Relaxed crystal structures

BaCdS2 (Pmc21), relaxed in r2SCAN+rVV10:
{"group": "Pmc2_1", "cell": {"a": 4.198, "b": 14.302, "c": 7.3}, "sites": [["Ba", "2a", 0, 0.1082, 0], ["Ba", "2a", 0, 0.3989, 0.2885], ["Cd", "2b", 0.5, 0.1286, 0.5133], ["Cd", "2b", 0.5, 0.3323, 0.7821], ["S", "2a", 0, 0.2227, 0.5933], ["S", "2b", 0.5, 0.0089, 0.2625], ["S", "2b", 0.5, 0.265, 0.0851], ["S", "2b", 0.5, 0.466, 0.5846]]}
